Relaxed surfaces of BaSr4Te5 (I4/mmm)

Miller indices refer to the conventional cell with roughly a = 4.8 Å, c = 33.6 Å. A slab's termination, or an adsorbate's site, needn't be the most stable one. Unless it was free, the lattice is the bulk crystal's, which may come from another functional.

A (001) slab (1 Ba, 4 Sr and 5 Te atoms), relaxed in r2SCAN+rVV10 with the first 2 atoms held:
10
Lattice="4.7732 0 0 0 4.7732 0 0 0 29.2239" pbc="T T F"
Te 0 0 14.646
Sr 2.387 2.387 14.67
Te 0 0 7.911
Ba 2.387 2.387 7.946
Sr 0 0 11.303
Te 2.387 2.387 11.353
Sr 0 0 18.003
Te 2.387 2.387 17.97
Sr 2.387 2.387 21.221
Te 0 0 21.361

A (110) slab (4 Ba, 16 Sr and 20 Te atoms), relaxed in r2SCAN+rVV10:
40
Lattice="6.7503 0 0 -3.3752 16.8396 0 0 0 25.9255" pbc="T T F"
Te 3.375 0 7.716
Ba 0 0 7.768
Te 0 3.468 7.897
Te 3.375 6.742 7.905
Te 0 10.097 7.905
Te 3.375 13.372 7.897
Sr 3.375 3.415 8.053
Sr 0 6.774 8.068
Sr 3.375 10.066 8.068
Sr 0 13.425 8.053
Te 0 0 11.214
Ba 3.375 0 11.221
Sr 0 3.396 11.242
Sr 3.375 13.444 11.242
Te 3.375 3.447 11.325
Te 0 6.741 11.329
Sr 3.375 6.767 11.26
Sr 0 10.073 11.26
Te 3.375 10.099 11.329
Te 0 13.393 11.325
Te 0 3.447 14.601
Te 3.375 6.741 14.596
Te 0 10.099 14.596
Te 3.375 13.393 14.601
Ba 0 0 14.704
Te 3.375 0 14.712
Sr 3.375 3.396 14.683
Sr 0 6.767 14.666
Sr 3.375 10.073 14.666
Sr 0 13.444 14.683
Sr 0 3.415 17.873
Sr 3.375 6.774 17.858
Sr 0 10.066 17.858
Sr 3.375 13.425 17.873
Te 3.375 3.468 18.029
Te 0 6.742 18.02
Te 3.375 10.097 18.02
Te 0 13.372 18.029
Te 0 0 18.21
Ba 3.375 0 18.157

A (001) slab (1 Ba, 4 Sr and 5 Te atoms), relaxed in r2SCAN+rVV10:
10
Lattice="4.7732 0 0 0 4.7732 0 0 0 29.3397" pbc="T T F"
Te 2.387 2.387 7.862
Sr 0 0 7.98
Te 0 0 11.225
Sr 2.387 2.387 11.222
Ba 0 0 14.67
Te 2.387 2.387 14.67
Te 0 0 18.115
Sr 2.387 2.387 18.118
Sr 0 0 21.36
Te 2.387 2.387 21.477

A (112) slab (8 Ba, 32 Sr and 40 Te atoms), relaxed in r2SCAN+rVV10:
80
Lattice="6.7503 0 0 0 34.349 0 0 0 29.0374" pbc="T T F"
Te 0 16.896 7.598
Ba 3.375 16.877 7.682
Te 3.375 2.844 8.505
Te 3.375 20.077 8.565
Sr 0 3.002 8.722
Sr 0 19.981 8.685
Te 0 23.224 9.23
Te 0 6.108 9.253
Sr 3.375 5.993 9.397
Sr 3.375 23.227 9.403
Te 3.375 9.256 9.923
Te 3.375 26.458 9.931
Sr 0 9.245 10.096
Sr 0 26.382 10.085
Te 0 12.434 10.611
Te 0 29.598 10.603
Sr 3.375 12.405 10.781
Sr 3.375 29.635 10.765
Ba 0 15.842 10.909
Te 3.375 15.809 10.959
Te 3.375 32.953 11.129
Ba 0 32.921 11.225
Sr 3.375 1.949 11.692
Te 0 2.015 11.81
Sr 3.375 19.203 11.791
Te 0 19.217 11.873
Sr 0 5.316 12.526
Sr 0 22.491 12.507
Te 3.375 5.257 12.568
Te 3.375 22.46 12.568
Sr 3.375 8.542 13.208
Sr 3.375 25.73 13.207
Te 0 8.568 13.281
Te 0 25.736 13.277
Sr 0 11.863 13.898
Sr 0 29.019 13.909
Te 3.375 11.78 13.98
Te 3.375 28.961 13.97
Te 0 15.204 14.433
Ba 3.375 15.192 14.467
Te 0 32.34 14.604
Ba 3.375 32.351 14.57
Sr 0 1.332 15.139
Te 3.375 1.415 15.058
Sr 0 18.525 15.128
Te 3.375 18.582 15.068
Te 0 4.627 15.757
Sr 3.375 4.653 15.829
Te 0 21.808 15.76
Sr 3.375 21.814 15.831
Sr 0 7.879 16.511
Te 3.375 7.937 16.47
Sr 0 25.053 16.531
Te 3.375 25.084 16.469
Te 0 11.18 17.228
Te 0 28.327 17.165
Sr 3.375 28.341 17.246
Sr 3.375 11.246 17.346
Ba 0 14.623 17.812
Te 3.375 14.59 17.908
Ba 0 31.701 18.128
Te 3.375 31.735 18.078
Sr 3.375 0.789 18.256
Sr 3.375 17.908 18.272
Te 0 0.76 18.426
Te 0 17.946 18.435
Sr 0 3.949 18.942
Sr 0 21.162 18.952
Te 3.375 3.939 19.114
Te 3.375 21.086 19.107
Sr 3.375 7.202 19.641
Sr 3.375 24.316 19.634
Te 0 7.087 19.785
Te 0 24.319 19.807
Sr 0 10.193 20.315
Sr 0 27.563 20.352
Te 3.375 10.351 20.532
Te 3.375 27.467 20.472
Te 0 30.648 21.439
Ba 3.375 30.666 21.355

A (114) slab (4 Ba, 16 Sr and 20 Te atoms), relaxed in r2SCAN+rVV10 with the first 20 atoms held:
40
Lattice="6.7503 0 0 3.3752 18.1422 0 0 0 30.1933" pbc="T T F"
Sr 3.375 17.545 12.304
Te 6.75 17.583 12.319
Te 3.375 9.91 12.88
Sr 6.75 9.948 12.895
Te 6.75 2.494 13.543
Sr 3.375 2.516 13.552
Ba 3.375 13.119 14.166
Te 6.75 13.119 14.166
Te 3.375 5.601 14.788
Sr 6.75 5.579 14.78
Sr 6.75 16.289 15.437
Te 3.375 16.327 15.452
Sr 3.375 8.693 16.028
Te 6.75 8.655 16.012
Te 3.375 1.238 16.676
Sr 6.75 1.26 16.685
Te 3.375 11.863 17.298
Ba 6.75 11.863 17.298
Sr 3.375 4.323 17.912
Te 6.75 4.346 17.921
Te 6.75 15.982 7.761
Ba 3.375 15.966 7.882
Te 6.75 0.86 9.232
Sr 3.375 0.752 9.309
Te 3.375 3.838 10.441
Sr 6.75 3.818 10.575
Te 3.375 14.494 10.925
Ba 6.75 14.529 10.883
Te 6.75 6.917 11.656
Sr 3.375 6.829 11.787
Sr 3.375 15.052 18.435
Te 6.75 15.047 18.568
Sr 6.75 7.293 19.15
Te 3.375 7.458 19.115
Sr 6.75 18.13 19.673
Te 3.375 18.09 19.797
Sr 6.75 3.076 20.931
Te 3.375 2.978 21.022
Sr 3.375 6.027 21.968
Te 6.75 6.12 22.209
